Relaxed point defects in Cu2In2Te3S (C2)

Each is one defect in a periodic cell, named by the atoms that it adds and removes. Nearby atoms may have rearranged, and its site needn't be the most stable one. Unless it was free, the lattice is the bulk crystal's, which may come from another functional.

One interstitial H atom (Cu12HIn12S6Te18, charge +1), loosely relaxed in r2SCAN+rVV10:
49
Lattice="4.0408 -9.0208 5.3941 4.0408 9.0208 5.3941 -5.3911 0 10.8094" pbc="T T T"
H -1.019 0.707 3.608
Te 1.319 -1.733 4.195
Te 1.227 4.377 4.257
Cu -0.59 -0.476 5.143
Te 4.043 1.563 5.401
Cu 2.08 -3.023 6.302
Cu 2.1 3.026 6.257
Te 0.131 1.401 6.602
In 4.778 -6.183 7.405
In 4.61 5.718 7.407
In 4.6 -0.273 7.461
S 2.617 -7.632 7.848
S 2.674 -1.782 8.09
S 2.693 4.219 8.084
In 0.75 5.714 8.685
In 0.616 -6.16 8.772
In 0.764 -0.263 8.764
Te -1.462 -1.662 9.649
Te 5.252 1.372 9.614
Te -1.473 4.359 9.653
Cu 3.317 -2.991 9.889
Cu -3.409 -0.012 9.885
Cu 3.304 3.021 9.901
Te 1.361 -4.431 10.827
Te 1.355 1.57 10.806
Te 1.211 7.516 10.816
Cu 6.087 -0.033 11.575
Cu -0.618 -2.992 11.694
Cu -0.613 3.02 11.686
Te 4.151 -1.66 11.926
Te -2.537 1.329 11.908
Te 4.135 4.387 11.916
In 1.892 -6.286 12.885
In 1.93 -0.266 12.853
In 1.897 5.733 12.885
S -0.022 -7.805 13.497
S 0.004 -1.773 13.492
S -0.028 4.225 13.506
In -1.947 -6.277 14.112
In -1.897 -0.229 14.129
In -1.941 5.767 14.118
Te 2.533 1.344 15.053
Cu 0.625 -2.998 15.288
Cu 0.606 3.024 15.312
Te -1.353 -4.444 16.172
Te -1.338 7.574 16.183
Cu 3.335 0.034 17.102
Te 1.422 -1.656 17.336
Te 1.475 4.366 17.329

One interstitial H atom (Cu12HIn12S6Te18, charge -1), loosely relaxed in r2SCAN+rVV10:
49
Lattice="4.0408 -9.0208 5.3941 4.0408 9.0208 5.3941 -5.3911 0 10.8094" pbc="T T T"
Te 1.213 -1.613 4.291
Te 1.208 4.371 4.254
Cu -0.679 0.14 4.505
Te 4.028 -4.399 5.399
Te 4.026 1.566 5.402
Te 4.01 7.567 5.398
Cu 2.096 3.057 6.301
Cu 2.093 -2.945 6.35
Te 0.136 1.42 6.591
In 4.635 -6.249 7.437
In 4.61 -0.256 7.473
In 4.632 5.788 7.486
S 2.696 -7.756 8.059
S 2.758 4.236 8.102
S 2.688 -1.746 8.17
In 0.76 -6.258 8.736
In 0.678 -0.283 8.76
In 0.842 5.616 9.13
Te -1.54 -1.792 9.471
Te 5.279 1.299 9.676
Cu -3.423 -0.079 9.859
Cu 3.359 2.981 9.902
Cu 3.329 -2.953 9.995
Te 1.336 -4.44 10.799
Te 1.321 1.563 10.801
H 1.325 4.74 10.799
Te 1.324 7.871 10.795
Cu -0.657 -2.955 11.612
Cu 6.053 -0.065 11.734
Cu -0.722 2.979 11.697
Te -2.634 1.29 11.918
Te 4.262 4.348 11.929
Te 4.188 -1.784 12.135
In 1.806 5.605 12.455
In 1.97 -0.28 12.841
In 1.894 -6.265 12.866
S -0.032 -1.746 13.439
S -0.05 -7.758 13.535
S -0.106 4.228 13.498
In -1.954 -0.249 14.135
In -1.979 5.782 14.118
In -1.979 -6.246 14.172
Te 2.511 1.427 15.002
Te 2.434 -4.673 15.064
Cu 0.572 -2.937 15.262
Cu 0.559 3.069 15.316
Cu 3.333 0.147 17.079
Te 1.447 -1.609 17.321
Te 1.454 4.382 17.36

Cd in place of one In atom (CdCu12In11S6Te18, charge -1), loosely relaxed in r2SCAN+rVV10:
48
Lattice="4.0408 -9.0208 5.3941 4.0408 9.0208 5.3941 -5.3911 0 10.8094" pbc="T T T"
Te 1.228 -1.642 4.253
Te 1.23 4.347 4.267
Cu -0.751 -0.013 4.532
Te 4.026 1.539 5.389
Cu 2.095 -3.018 6.256
Cu 2.076 3.019 6.294
Te 0.114 1.355 6.551
Cd 4.595 -6.315 7.478
In 4.629 -0.271 7.458
In 4.626 5.772 7.464
S 2.645 -7.843 8.118
S 2.69 -1.789 8.081
S 2.705 4.241 8.101
In 0.77 -6.322 8.721
In 0.766 -0.266 8.727
In 0.758 5.745 8.724
Te 5.293 1.347 9.639
Te -1.46 -1.657 9.654
Te -1.461 4.358 9.661
Cu 3.323 -3.014 9.884
Cu -3.407 0.017 9.912
Cu 3.336 3.006 9.895
Te 1.341 -4.47 10.783
Te 1.361 1.562 10.792
Te 1.328 7.547 10.819
Cu -0.622 -3.008 11.694
Cu 6.087 -0.022 11.693
Cu -0.62 2.998 11.7
Te 4.131 -1.674 11.938
Te -2.573 1.358 11.942
Te 4.169 4.351 11.942
In 1.929 -6.275 12.87
In 1.928 -0.258 12.873
In 1.934 5.724 12.882
S -0.008 -7.783 13.501
S 0.005 -1.778 13.496
S -0.01 4.228 13.504
In -1.946 -0.252 14.082
In -1.919 -6.233 14.17
In -1.968 5.727 14.16
Te 2.557 1.357 15.059
Cu 0.623 -2.994 15.306
Cu 0.599 3.013 15.319
Te -1.318 -4.449 16.204
Te -1.35 7.582 16.196
Cu 3.41 0.006 17.095
Te 1.452 4.362 17.348
Te 1.467 -1.66 17.358

Cd in place of one In atom (CdCu12In11S6Te18, charge +1), loosely relaxed in r2SCAN+rVV10:
48
Lattice="4.0408 -9.0208 5.3941 4.0408 9.0208 5.3941 -5.3911 0 10.8094" pbc="T T T"
Te 1.31 -1.724 4.293
Te 1.515 4.341 4.376
Cu -0.596 -0.407 5.222
Cu 1.99 -3.477 6.007
Cu 2.21 2.961 6.34
Te 0.203 1.398 6.681
Cd 5.138 -5.873 7.246
In 4.612 5.765 7.446
In 4.151 -0.462 7.636
S 2.672 -6.082 8.102
S 2.635 -4.009 8.1
S 2.698 4.27 8.1
In 1.317 -0.506 8.58
In 0.769 5.746 8.753
In 0.317 -5.883 8.903
Te 5.224 1.423 9.547
Te -1.199 -1.568 9.583
Te -1.458 4.422 9.726
Cu -3.21 0.034 9.843
Cu 3.183 2.944 9.844
Cu 3.344 -3.437 10.158
Te 1.237 1.546 10.652
Te 1.145 7.702 10.759
Cu 5.987 -0.43 10.967
Te 1.17 -4.424 11.16
Cu -0.628 3.059 11.744
Cu -0.743 -2.835 11.762
Te 3.774 4.371 11.824
Te 4.075 -1.736 11.899
Te -2.454 1.294 11.941
In 1.906 -0.128 12.743
In 1.802 5.973 12.882
In 1.969 -6.366 13.027
S -0.008 -7.843 13.497
S 0.011 -1.602 13.492
S -0.016 4.332 13.492
In -1.941 -6.301 14.007
In -1.9 -0.126 14.237
In -1.881 5.907 14.166
Te 2.46 1.335 15.058
Cu 0.738 -2.823 15.232
Cu 0.607 3.093 15.257
Te -1.183 -4.381 15.853
Te -1.144 7.685 16.218
Te -1.235 1.551 16.341
Cu 3.204 0.029 17.152
Te 1.436 4.431 17.28
Te 1.223 -1.585 17.43

One Te vacancy (Cu12In12S6Te17, charge +2), loosely relaxed in r2SCAN+rVV10:
47
Lattice="4.0408 -9.0208 5.3941 4.0408 9.0208 5.3941 -5.3911 0 10.8094" pbc="T T T"
In 0.693 2.118 2.836
Te 1.285 -1.623 4.189
Te 1.196 4.416 4.223
Cu -0.665 0.072 4.484
Te 4.041 7.497 5.393
Cu 2.074 3.085 6.249
Cu 1.629 -2.676 6.436
Te 0.156 1.391 6.556
In 4.511 -0.25 7.463
In 4.591 5.692 7.49
S 2.497 -7.899 8.043
S 2.645 -1.768 8.145
S 2.654 4.232 8.11
In 0.715 -6.233 8.737
In 0.722 -0.23 8.761
In 0.746 5.79 8.754
Te 5.324 1.373 9.619
Te -1.452 -1.669 9.665
Te -1.484 4.348 9.697
Cu 3.269 -2.993 9.926
Cu 3.331 2.989 9.858
Cu -3.419 -0.089 10.012
Te 1.35 -4.459 10.791
Te 1.345 1.594 10.799
Te 1.343 7.644 10.797
Cu 6.114 -0.082 11.578
Cu -0.576 -3.002 11.653
Cu -0.642 2.991 11.73
Te 4.146 -1.665 11.923
Te 4.176 4.343 11.89
Te -2.632 1.373 11.97
In 1.978 -6.232 12.85
In 1.965 -0.24 12.833
In 1.949 5.787 12.837
S 0.032 -1.769 13.436
S 0.034 4.238 13.476
S 0.202 -7.898 13.551
In -1.826 -0.243 14.131
In -1.901 5.697 14.102
Te 2.537 1.389 15.035
Cu 1.053 -2.675 15.145
Cu 0.621 3.094 15.333
Te -1.346 1.61 16.2
Cu 3.355 0.077 17.111
Te 1.405 -1.622 17.395
Te 1.493 4.414 17.367
In 1.993 2.096 18.736

One Te vacancy (Cu12In12S6Te17), relaxed in r2SCAN+rVV10:
47
Lattice="4.0408 -9.0208 5.3941 4.0408 9.0208 5.3941 -5.3911 0 10.8094" pbc="T T T"
Te 1.267 -1.685 4.234
Cu -0.709 -0.017 4.472
Te 4.043 1.604 5.397
Te 4.039 7.504 5.395
Cu 2.004 3.016 6.199
Cu 1.708 -2.697 6.502
Te 0.085 1.326 6.545
In 4.4 -6.168 6.859
In 4.639 -0.203 7.474
In 4.667 5.666 7.453
S 2.638 4.224 8.028
S 2.734 -7.808 8.054
S 2.718 -1.734 8.188
In 0.804 -6.331 8.722
In 0.722 5.748 8.744
In 0.723 -0.252 8.775
Te 5.173 -4.819 9.347
Te -1.471 -1.715 9.683
Te 5.291 1.349 9.676
Te -1.526 4.332 9.689
Cu 3.311 2.995 9.817
Cu 3.356 -3.107 9.908
Cu -3.413 -0.045 9.9
Te 1.343 -4.503 10.798
Te 1.34 1.597 10.803
Te 1.344 7.579 10.805
Cu -0.665 -3.106 11.693
Cu 6.1 -0.043 11.696
Cu -0.636 2.995 11.775
Te 4.156 -1.713 11.918
Te -2.617 1.354 11.919
Te 4.216 4.325 11.905
Te -2.486 -4.816 12.25
In 1.963 -0.254 12.829
In 1.888 -6.328 12.875
In 1.969 5.738 12.858
S -0.04 -1.726 13.41
S -0.041 -7.804 13.543
S 0.046 4.219 13.566
In -1.958 -0.189 14.122
In -1.978 5.665 14.146
In -1.725 -6.175 14.733
Cu 0.984 -2.686 15.093
Te 2.606 1.326 15.054
Cu 0.689 3.02 15.397
Cu 3.399 -0.011 17.129
Te 1.426 -1.681 17.365

One Te vacancy (Cu12In12S6Te17, charge -2), loosely relaxed in r2SCAN+rVV10:
47
Lattice="4.0408 -9.0208 5.3941 4.0408 9.0208 5.3941 -5.3911 0 10.8094" pbc="T T T"
Te 1.261 -1.581 4.229
Cu -0.743 0.071 4.451
Cu 2.356 3.139 6.146
Cu 2.124 -3.028 6.186
Te 0.231 1.552 6.393
In 4.774 -0.389 7.445
In 4.687 5.874 7.412
S 2.673 -7.753 8.03
S 2.729 -1.827 8.042
S 2.779 4.291 8.056
In 4.344 -5.5 8.229
In 0.831 -0.192 8.587
In 0.679 -6.431 8.67
In 0.8 5.764 8.677
Te -1.457 -1.472 9.633
Te 5.274 1.362 9.599
Te -1.449 4.399 9.614
Cu 3.28 -3.299 9.696
Cu 3.313 3.031 9.903
Cu -3.456 0.198 10.073
Te 1.259 -4.523 10.711
Te 1.298 1.581 10.758
Te 1.371 7.557 10.798
Cu -0.653 -2.953 11.628
Cu 6.144 -0.033 11.633
Te 4.206 -1.829 11.728
Cu -0.724 2.995 11.712
Te 4.151 4.39 11.966
Te -2.886 1.672 12.152
In 1.98 -0.36 12.71
In 1.939 -6.267 12.834
In 1.876 5.751 12.942
S 0.003 -7.804 13.482
S 0.002 -1.759 13.467
S 0.021 4.187 13.497
In -1.939 -0.152 13.987
In -1.902 -6.229 14.159
In -2.303 4.944 14.84
Te 2.563 1.125 15.041
Cu 0.72 2.921 15.232
Cu 0.63 -2.898 15.362
Te -1.339 7.548 16.109
Te -1.273 -4.462 16.186
Te -1.24 1.465 16.206
Cu 3.347 -0.198 17.206
Te 1.467 4.347 17.291
Te 1.511 -1.998 17.665

One Te vacancy (Cu12In12S6Te17, charge -1, atomic moments summing to 0.7 μB), relaxed in r2SCAN+rVV10:
47
Lattice="4.0408 -9.0208 5.3941 4.0408 9.0208 5.3941 -5.3911 0 10.8094" pbc="T T T"
Te 1.267 -1.652 4.219
Cu -0.748 -0.043 4.419
Cu 2.131 -3.045 6.215
Te 0.107 1.399 6.437
Cu 2.228 2.767 6.553
In 4.724 -0.269 7.422
In 4.679 5.826 7.376
S 2.722 -1.767 8.013
S 2.733 -7.781 8.051
In 4.705 -5.812 8.143
S 2.747 4.288 8.076
In 0.779 -0.23 8.648
In 0.762 -6.391 8.651
In 0.762 5.744 8.713
Te -1.466 -1.571 9.637
Te 5.284 1.372 9.623
Te -1.471 4.38 9.651
Cu 3.076 -2.85 9.916
Cu 3.32 3.028 9.896
Cu -3.454 0.087 9.951
Te 1.344 -4.516 10.718
Te 1.327 1.565 10.761
Te 1.35 7.553 10.8
Cu -0.608 -2.992 11.632
Cu 6.232 0.005 11.631
Cu -0.681 2.952 11.7
Te 4.243 -1.7 11.849
Te -2.781 1.488 12.027
Te 4.15 4.382 11.951
In 1.957 -0.315 12.78
In 1.931 -6.255 12.87
In 1.868 5.725 12.912
S -0.01 -7.783 13.464
S 0.012 -1.787 13.468
S -0.039 4.213 13.479
In -1.936 -0.223 14.016
In -1.89 -6.219 14.214
In -2.398 5.237 14.371
Te 2.577 1.25 15.025
Cu 0.704 3.01 15.228
Cu 0.597 -2.931 15.352
Te -1.288 1.555 16.148
Te -1.366 7.491 16.058
Te -1.259 -4.485 16.296
Cu 3.377 -0.077 17.117
Te 1.5 4.337 17.327
Te 1.493 -1.802 17.508

One Te vacancy (Cu12In12S6Te17, charge +1, atomic moments summing to 0.7 μB), relaxed in r2SCAN+rVV10:
47
Lattice="4.0408 -9.0208 5.3941 4.0408 9.0208 5.3941 -5.3911 0 10.8094" pbc="T T T"
In 0.81 1.909 3.07
Te 1.31 -1.625 4.18
Cu -0.662 0.057 4.487
Cu 2.074 3.133 6.207
Cu 1.617 -2.678 6.429
Te 0.168 1.403 6.552
In 4.488 -0.239 7.483
In 4.605 5.721 7.458
S 2.474 -7.898 8.041
S 2.617 -1.768 8.142
S 2.658 4.266 8.074
In 0.725 -6.258 8.697
In 0.762 5.818 8.738
In 0.701 -0.216 8.762
Te 5.242 -4.577 9.553
Te 5.287 1.396 9.621
Te -1.454 -1.675 9.687
Te -1.449 4.374 9.69
Cu 3.316 3.017 9.821
Cu 3.25 -3.01 9.903
Cu -3.402 -0.054 10.027
Te 1.362 -4.503 10.775
Te 1.362 1.612 10.793
Te 1.344 7.661 10.803
Cu -0.539 -3.036 11.644
Cu 6.098 -0.062 11.567
Cu -0.605 3.025 11.718
Te 4.145 -1.675 11.891
Te 4.153 4.354 11.869
Te -2.534 -4.599 12.01
Te -2.58 1.418 11.95
In 1.987 -0.229 12.83
In 1.947 5.802 12.847
In 1.983 -6.243 12.87
S 0.063 -1.781 13.417
S 0.229 -7.886 13.546
S 0.039 4.258 13.487
In -1.794 -0.227 14.077
In -1.895 5.729 14.117
Te 2.53 1.407 15.031
Cu 1.076 -2.665 15.139
Cu 0.614 3.125 15.356
Te -1.35 1.604 16.193
Te -1.346 7.544 16.198
Cu 3.352 0.077 17.109
Te 1.392 -1.618 17.394
In 1.908 1.932 18.552

One Te vacancy (Cu12In12S6Te17, charge +2), relaxed in HSE06:
47
Lattice="4.0408 -9.0208 5.3941 4.0408 9.0208 5.3941 -5.3911 0 10.8094" pbc="T T T"
In 0.696 2.249 2.703
Te 1.293 -1.639 4.185
Te 1.219 4.423 4.235
Cu -0.704 0.008 4.492
Cu 2.068 3.047 6.274
Cu 1.679 -2.7 6.436
Te 0.133 1.354 6.553
In 4.546 -0.246 7.457
In 4.597 5.707 7.499
S 2.553 -7.842 8.064
S 2.65 4.281 8.108
S 2.657 -1.704 8.159
In 0.697 -6.243 8.743
In 0.71 -0.212 8.763
In 0.723 5.785 8.758
Te -1.447 -1.671 9.64
Te 5.323 1.365 9.62
Te -1.483 4.339 9.667
Cu 3.253 -3.003 9.935
Cu 3.318 2.998 9.863
Cu -3.449 -0.1 9.986
Te 1.349 -4.498 10.795
Te 1.347 1.571 10.795
Te 1.342 7.574 10.797
Cu 6.143 -0.098 11.6
Cu -0.557 -3.006 11.655
Cu -0.627 2.996 11.717
Te 4.172 4.334 11.92
Te 4.14 -1.666 11.951
Te -2.634 1.365 11.964
In 1.998 -6.243 12.847
In 1.978 -0.214 12.828
In 1.967 5.781 12.835
S 0.027 -1.697 13.43
S 0.144 -7.841 13.524
S 0.037 4.279 13.476
In -1.863 -0.237 14.134
In -1.904 5.71 14.091
Te 2.56 1.355 15.035
Cu 1.009 -2.694 15.15
Cu 0.625 3.053 15.311
Te -1.348 1.561 16.201
Te -1.349 7.455 16.2
Cu 3.391 0.014 17.1
Te 1.397 -1.636 17.404
Te 1.473 4.423 17.354
In 1.991 2.231 18.87

One Te vacancy (Cu12In12S6Te17), loosely relaxed in HSE06:
47
Lattice="4.0408 -9.0208 5.3941 4.0408 9.0208 5.3941 -5.3911 0 10.8094" pbc="T T T"
Te 1.279 -1.684 4.215
Cu -0.71 -0.01 4.459
Te 4.042 1.562 5.397
Te 4.038 7.446 5.394
Cu 2.008 3.019 6.187
Cu 1.723 -2.707 6.496
Te 0.078 1.323 6.563
In 4.426 -6.191 6.85
In 4.655 -0.191 7.479
In 4.678 5.674 7.459
S 2.725 -7.756 8.04
S 2.644 4.269 8.021
S 2.717 -1.679 8.179
In 0.79 -6.327 8.724
In 0.718 5.746 8.745
In 0.718 -0.236 8.769
Te 5.186 -4.834 9.292
Te -1.447 -1.719 9.666
Te 5.297 1.344 9.679
Te -1.506 4.323 9.664
Cu 3.314 3 9.811
Cu 3.362 -3.109 9.887
Cu -3.418 -0.062 9.896
Te 1.344 -4.517 10.8
Te 1.344 1.574 10.799
Te 1.345 7.544 10.804
Cu -0.671 -3.109 11.712
Cu 6.104 -0.064 11.7
Cu -0.631 2.997 11.779
Te 4.129 -1.717 11.935
Te -2.62 1.35 11.916
Te 4.195 4.316 11.933
Te -2.5 -4.834 12.304
In 1.964 -0.236 12.832
In 1.901 -6.323 12.875
In 1.97 5.739 12.857
S -0.039 -1.674 13.418
S -0.033 -7.752 13.556
S 0.041 4.264 13.572
In -1.973 -0.18 14.119
In -1.991 5.672 14.14
In -1.751 -6.198 14.744
Te 2.612 1.324 15.038
Cu 0.966 -2.699 15.101
Cu 0.684 3.022 15.409
Cu 3.403 -0.006 17.142
Te 1.416 -1.683 17.385

One Te vacancy (Cu12In12S6Te17, charge -1, atomic moments summing to 0.7 μB), relaxed in HSE06:
47
Lattice="4.0408 -9.0208 5.3941 4.0408 9.0208 5.3941 -5.3911 0 10.8094" pbc="T T T"
Te 1.223 4.209 4.086
Te 1.301 -1.731 4.216
Cu -0.689 -0.055 4.491
Te 4.043 1.525 5.398
Te 4.041 7.516 5.396
Cu 2.059 3.011 6.268
Cu 1.778 -2.765 6.495
Te 0.116 1.308 6.569
In 4.298 -5.962 6.946
In 4.666 5.682 7.414
In 4.682 -0.185 7.519
S 2.712 -7.793 8.102
S 2.675 4.264 8.091
S 2.738 -1.704 8.187
In 0.726 5.734 8.734
In 0.788 -6.379 8.754
In 0.739 -0.258 8.768
Te 5.398 1.408 9.641
Te -1.513 4.302 9.614
Te -1.449 -1.7 9.651
Cu 3.37 -3.113 9.91
Cu -3.395 -0.007 9.901
Cu 3.355 2.966 9.859
Te 1.344 -4.539 10.801
Te 1.341 1.557 10.802
Te 1.347 7.514 10.804
Cu -0.68 -3.114 11.688
Cu 6.087 -0.01 11.698
Cu -0.675 2.964 11.735
Te 4.132 -1.699 11.948
Te -2.727 1.421 11.957
Te 4.201 4.294 11.981
In 1.904 -6.375 12.846
In 1.945 -0.26 12.833
In 1.962 5.728 12.867
S -0.061 -1.697 13.409
S -0.017 -7.792 13.495
S 0.01 4.261 13.503
In -2.001 -0.168 14.076
In -1.978 5.683 14.185
In -1.63 -5.983 14.646
Te 2.574 1.308 15.031
Cu 0.911 -2.754 15.098
Cu 0.632 3.013 15.326
Cu 3.385 -0.052 17.108
Te 1.394 -1.731 17.382
Te 1.465 4.207 17.513

One Te vacancy (Cu12In12S6Te17, charge -2), relaxed in HSE06:
47
Lattice="4.0408 -9.0208 5.3941 4.0408 9.0208 5.3941 -5.3911 0 10.8094" pbc="T T T"
Te 1.345 -1.804 4.226
Te 1.28 4.221 4.229
Cu -0.664 -0.138 4.513
Te 4.041 1.476 5.395
Te 4.041 7.558 5.399
Cu 2.108 2.988 6.331
Cu 1.87 -2.853 6.524
Te 0.159 1.286 6.549
In 4.056 -5.691 7.04
In 4.667 5.688 7.382
In 4.734 -0.151 7.569
S 2.715 4.253 8.142
S 2.695 -7.844 8.164
S 2.771 -1.697 8.203
In 0.753 5.721 8.702
In 0.776 -6.437 8.778
In 0.76 -0.267 8.765
Te 5.526 1.501 9.612
Te -1.501 4.298 9.562
Te -1.451 -1.674 9.659
Cu 3.381 -3.124 9.926
Cu -3.382 0.047 9.917
Cu 3.41 2.95 9.908
Te 1.343 -4.567 10.796
Te 1.343 1.55 10.804
Te 1.347 7.463 10.802
Cu -0.694 -3.129 11.669
Cu 6.073 0.045 11.684
Cu -0.727 2.946 11.687
Te 4.136 -1.672 11.94
Te -2.852 1.511 11.986
Te 4.186 4.291 12.04
In 1.914 -6.431 12.817
In 1.923 -0.273 12.835
In 1.934 5.715 12.898
S 0.003 -7.844 13.434
S -0.095 -1.696 13.392
S -0.032 4.253 13.453
In -2.054 -0.143 14.029
In -1.978 5.694 14.219
In -1.388 -5.712 14.559
Te 2.53 1.288 15.045
Cu 0.824 -2.835 15.074
Cu 0.581 2.991 15.263
Cu 3.364 -0.129 17.082
Te 1.354 -1.795 17.371
Te 1.407 4.218 17.37

One Te vacancy (Cu12In12S6Te17, charge +1, atomic moments summing to 0.7 μB), relaxed in HSE06:
47
Lattice="4.0408 -9.0208 5.3941 4.0408 9.0208 5.3941 -5.3911 0 10.8094" pbc="T T T"
In 0.846 1.904 3.126
Te 1.337 -1.659 4.167
Cu -0.732 -0.056 4.498
Te 3.99 1.569 5.349
Cu 2.015 3.128 6.194
Cu 1.685 -2.694 6.426
Te 0.124 1.363 6.544
In 4.503 -0.225 7.42
In 4.593 5.701 7.486
S 2.482 -7.872 8.058
S 2.642 4.281 8.083
S 2.63 -1.679 8.157
In 0.717 -6.293 8.702
In 0.726 5.794 8.732
In 0.703 -0.168 8.779
Te 5.25 -4.534 9.54
Te -1.435 -1.672 9.641
Te 5.328 1.355 9.582
Te -1.466 4.348 9.653
Cu 3.356 3.02 9.837
Cu 3.242 -2.991 9.921
Cu -3.393 -0.056 10.007
Te 1.342 -4.523 10.752
Te 1.411 1.587 10.805
Te 1.314 7.56 10.806
Cu -0.54 -3.022 11.64
Cu 6.123 -0.092 11.584
Cu -0.565 3.021 11.706
Te 4.127 -1.671 11.93
Te -2.581 1.445 11.923
Te 4.17 4.346 11.913
In 2.002 -6.22 12.825
In 1.99 -0.213 12.848
In 1.975 5.777 12.842
S 0.054 -1.72 13.419
S 0.184 -7.844 13.513
S 0.03 4.317 13.479
In -1.845 -0.209 14.013
In -1.906 5.759 14.129
Te 2.529 1.399 15.038
Cu 1.039 -2.681 15.159
Cu 0.581 3.072 15.317
Te -1.309 7.506 16.219
Cu 3.372 0.049 17.086
Te 1.389 -1.601 17.403
Te 1.478 4.412 17.35
In 1.997 2.165 18.789

One interstitial P atom (Cu12In12PS6Te18, charge -3), loosely relaxed in r2SCAN+rVV10:
49
Lattice="4.0408 -9.0208 5.3941 4.0408 9.0208 5.3941 -5.3911 0 10.8094" pbc="T T T"
Te 1.416 -1.493 4.178
Cu -0.326 0.462 4.259
Te 3.924 7.5 5.338
Te 3.835 1.678 5.451
Cu 2.009 -3.046 6.171
Cu 1.967 3.274 6.226
Te 0.034 1.621 6.567
In 4.707 -6.17 7.366
In 4.072 -0.243 7.471
In 4.677 5.836 7.452
S 2.741 -7.641 7.867
S 2.342 -1.9 8.13
S 2.72 4.332 8.073
In 0.481 -0.254 8.568
In 0.743 -6.301 8.741
In 0.995 6.017 8.894
Te 5.247 -4.497 9.506
Te -1.575 -1.76 9.618
Te 5.116 1.328 9.59
Cu 3.178 -3 9.916
Cu -3.534 -0.115 9.885
Cu 3.244 3.059 9.878
Te -1.189 4.869 10.297
Te 1.309 1.486 10.694
Te 2.117 7.805 10.652
Te 1.371 -4.574 10.851
Cu -0.56 -3.041 11.578
Cu 6.052 0.009 11.599
Cu -0.577 2.833 11.832
Te 4.156 -1.707 11.948
Te -2.616 1.291 11.869
Te 4.064 4.348 11.947
P -0.334 6.574 12.18
In 1.988 -0.235 12.835
In 1.702 5.41 12.987
In 1.898 -5.988 13.43
S 0.095 -1.808 13.37
S -0.002 -7.86 13.481
S 0.079 3.617 13.842
In -1.776 5.612 13.954
In -1.993 -6.467 14.103
In -1.704 -0.184 14.121
Te 2.775 1.061 15.201
Cu 0.545 -2.907 15.312
Cu 0.777 2.57 15.69
Te -1.377 -4.476 16.049
Cu 3.954 -0.289 17.125
Te 0.853 -1.352 17.305
Te 1.501 4.338 17.406

One interstitial P atom (Cu12In12PS6Te18, charge -1), loosely relaxed in r2SCAN+rVV10:
49
Lattice="4.0408 -9.0208 5.3941 4.0408 9.0208 5.3941 -5.3911 0 10.8094" pbc="T T T"
Te 1.215 -1.711 4.336
Te 1.27 4.44 4.385
Cu -0.726 -0.069 4.582
Te 3.922 1.529 5.46
Te 3.976 7.636 5.51
Cu 2.102 -3.076 6.341
Cu 2.009 2.989 6.402
Te 0.044 1.344 6.603
S 3.166 -6.963 6.811
In 5.202 -5.828 7.359
In 4.554 -0.319 7.477
In 4.626 5.755 7.497
S 2.594 -1.795 8.129
P 2.28 -8.316 8.184
S 2.69 4.252 8.155
In 0.611 -6.58 8.808
In 0.691 -0.243 8.822
In 0.763 5.768 8.804
Te -1.527 -1.697 9.713
Te 5.179 1.191 9.692
Te -1.436 4.339 9.715
Cu 3.093 -3.228 9.791
Cu 3.406 3.027 9.919
Cu -3.453 0.017 9.995
Te 1.155 -4.608 10.769
Te 1.429 1.612 10.814
Te 1.302 7.559 10.91
Cu -0.716 -3.073 11.745
Cu 5.707 -0.399 11.741
Cu -0.497 3.053 11.766
Te 3.789 -1.967 11.939
Te -2.381 1.331 11.954
Te 4.211 4.257 12.042
In 1.858 -6.264 12.917
In 1.879 -0.211 12.91
In 1.998 5.681 12.901
S -0.053 -1.726 13.445
S -0.056 -7.783 13.594
S 0.007 4.258 13.603
In -1.998 -0.276 14.184
In -1.867 5.836 14.259
In -1.979 -6.333 14.465
Cu 0.802 -2.857 15.176
Te 2.328 1.296 15.182
Cu 0.472 3.048 15.457
Te -1.181 -4.16 16.098
Cu 3.361 0.004 17.191
Te 1.437 -1.687 17.412
Te 1.418 4.259 17.521

One interstitial P atom (Cu12In12PS6Te18, charge +1), loosely relaxed in r2SCAN+rVV10:
49
Lattice="4.0408 -9.0208 5.3941 4.0408 9.0208 5.3941 -5.3911 0 10.8094" pbc="T T T"
S -0.394 0.809 2.387
Te 1.189 4.379 4.308
Te 1.262 -1.742 4.352
Cu -0.747 -0.133 4.539
Te 3.908 1.571 5.481
Cu 2.083 -3.062 6.403
Cu 1.967 3.028 6.367
Te 0.032 1.355 6.544
In 4.94 -6.039 7.351
In 4.631 -0.244 7.503
In 4.597 5.759 7.494
S 2.67 -1.735 8.114
S 2.665 4.257 8.128
In 0.718 -0.244 8.742
In 0.752 5.782 8.768
In 0.525 -6.171 8.862
Te -1.475 -1.656 9.695
Te 5.294 1.362 9.703
Te -1.47 4.386 9.669
Cu 3.216 -3.044 9.856
Cu -3.408 0.022 9.916
Cu 3.354 3.039 9.904
Te 1.398 1.586 10.77
Te 1.271 -4.397 10.884
Te 1.295 7.519 10.94
Cu 6.084 -0.137 11.692
Cu -0.535 3.047 11.664
Cu -0.698 -2.971 11.771
Te 4.056 -1.719 11.897
Te -2.434 1.346 11.906
Te 4.137 4.359 11.977
In 1.894 -6.258 12.904
In 1.891 -0.192 12.897
In 1.911 5.684 12.973
S -0.022 -7.776 13.529
S -0.036 -1.718 13.521
S -0.038 4.191 13.543
P 5.704 0.619 13.861
In -1.961 5.711 14.121
In -1.945 -6.273 14.155
In -1.977 -0.22 14.176
Te 2.369 1.354 15.163
Cu 0.627 -2.963 15.275
Cu 0.446 3.024 15.406
Te -1.326 7.511 16.149
Te -1.35 -4.382 16.157
Cu 3.367 0.019 17.136
Te 1.435 -1.662 17.361
Te 1.418 4.366 17.381
